Orthorhombic SrPbPI from first principles

This crystal was modelled from SrPbAsI (Pmm2; itself a randomly generated crystal) by replacing As by P.

VASP relaxed the cell in PBE+D3(BJ), with PBE PAW potentials (P, Sr_sv, I, Pb_d), a 450 eV cutoff, Gaussian smearing of 0.02 eV. That geometry also served for the hybrid HSE06@PBE (GPAW) and GLLB-SC (GPAW).

Computing times, on virtual CPUs of a shared server
Method | k-points | One run
PBE+D3(BJ) (VASP) | 6×5×3 | not given
GLLB-SC (GPAW) | 6×5×3 | 45 s on 2 CPUs
HSE06@PBE (GPAW) | 4×3×2 | 50 s on 2 CPUs
One run is the wall time to compute the 4-atom cell from scratch, at fixed geometry with those k-points, plus any analysis of its bands, orbitals and charges, which differs between methods.

A machine-learned potential finds that this structure, once disturbed, distorts and gains at least 382 meV per atom. The HSE06@PBE k-mesh misses a band edge, which was reached by a step of 0.46 eV along the PBE+D3(BJ) bands. Spin-orbit coupling is left out of the properties listed below, though the crystal holds I and Pb. The formation energy's elemental references include the I2 molecule and orthorhombic P.

The crystal is orthorhombic (Pmm2). Its primitive cell in fractional coordinates:
a, b, c = 4.249, 4.826, 8.43 Å; α, β, γ = 90°, 90°, 90°
P 0.5 0 0.308
Sr 0.5 0.5 0.114
I 0 0.5 0.8335
Pb 0 0 0.5084

Sr has 2 I at 3.18 and 2 P at 2.91 Å.

Property | Method and value
Band gap (eV) | PBE+D3(BJ) gives 0.12, HSE06@PBE gives 0.61, GLLB-SC gives 0.93
Formation energy (eV/atom) | PBE+D3(BJ) gives −0.677
Volume per atom (Å³) | PBE+D3(BJ) gives 43.21
Harmonic-mean hole mass (m_e) | GLLB-SC gives 1.02
Highest TO phonon at Γ (cm⁻¹) | PBE+D3(BJ) gives 272

The machine-learned potential SevenNet-0+D3(BJ) has no result, as its cell changes shape by over a third as it relaxes.

At 0 K, PBE+D3(BJ) finds it unstable, with imaginary vibration at the zone centre (down to 31i cm⁻¹).